Relaxed surfaces of InBi5O18F2N4 (P2)

Miller indices refer to the conventional cell with roughly a = 5.6 Å, b = 5.6 Å, c = 12.4 Å, beta = 101.8°. A slab's termination, or an adsorbate's site, needn't be the most stable one. Unless it was free, the lattice is the bulk crystal's, which may come from another functional.

A (001) slab (5 Bi, 2 F, 1 In, 4 N and 18 O atoms), relaxed in r2SCAN+rVV10:
30
Lattice="5.6336 0 0 0 5.6773 0 0 0 26.4133" pbc="T T F"
O 2.566 5.502 7.32
O 0.511 2.743 7.369
N 0.209 2.834 8.518
N 2.899 5.577 8.466
O 4.895 2.082 9.015
O 3.838 4.844 8.951
O 2.321 0.703 9.295
O 0.798 3.611 9.34
Bi 3.198 2.778 10.546
Bi 0.027 0.019 10.669
F 1.398 1.751 11.574
O 4.38 4.19 11.758
O 4.159 1.276 11.853
O 1.496 4.741 12.045
Bi 0.295 3.267 13.207
In 3.111 5.606 13.207
O 4.727 4.741 14.368
O 2.064 1.276 14.56
O 1.843 4.19 14.655
F 4.825 1.751 14.839
Bi 0.562 0.019 15.744
Bi 3.024 2.778 15.867
O 3.902 0.703 17.119
O 5.425 3.611 17.073
O 1.328 2.082 17.398
O 2.385 4.844 17.462
N 0.38 2.834 17.896
N 3.324 5.577 17.948
O 0.078 2.743 19.044
O 3.657 5.502 19.093

A (001) slab (10 Bi, 4 F, 2 In, 8 N and 36 O atoms), relaxed in r2SCAN+rVV10 with the first 32 atoms held:
60
Lattice="5.6336 0 0 0 5.6773 0 0 0 38.5665" pbc="T T F"
Bi 0.295 3.131 13.207
In 3.111 5.565 13.207
O 2.05 1.247 14.549
O 4.568 4.506 14.486
O 1.761 4.165 14.649
F 4.801 1.582 14.754
Bi 3.127 2.861 15.802
Bi 0.566 5.665 15.798
O 5.352 3.646 17.248
O 3.986 0.784 17.28
O 1.277 2.086 17.262
O 2.459 4.87 17.304
N 0.462 2.863 17.942
N 3.254 5.676 17.975
O 0.426 2.813 19.146
O 3.27 5.652 19.183
O 3.274 2.813 19.42
O 0.43 5.652 19.383
N 3.238 2.863 20.625
N 0.446 5.676 20.591
O 5.347 0.784 21.286
O 2.423 2.086 21.304
O 3.982 3.646 21.318
O 1.242 4.87 21.263
Bi 0.574 2.861 22.764
Bi 3.135 5.665 22.769
F 4.533 1.582 23.812
O 1.939 4.165 23.917
O 1.65 1.247 24.018
O 4.766 4.506 24.081
Bi 3.406 3.131 25.36
In 0.589 5.565 25.36
O 2.598 5.465 7.331
O 0.544 2.666 7.386
N 0.229 2.754 8.532
N 2.93 5.51 8.479
O 3.863 4.759 8.949
O 4.906 2.011 9.018
O 2.356 0.621 9.326
O 0.819 3.524 9.364
Bi 3.221 2.719 10.565
Bi 0.063 5.604 10.676
F 1.443 1.655 11.607
O 4.408 4.135 11.772
O 4.2 1.218 11.872
O 1.523 4.634 12.033
O 2.177 4.634 26.534
O 5.134 1.218 26.695
O 4.926 4.135 26.795
F 2.258 1.655 26.959
Bi 3.637 5.604 27.891
Bi 0.48 2.719 28.002
O 1.344 0.621 29.241
O 2.881 3.524 29.202
O 4.428 2.011 29.549
O 5.471 4.759 29.618
N 3.471 2.754 30.035
N 0.771 5.51 30.088
O 3.157 2.666 31.18
O 1.103 5.465 31.235
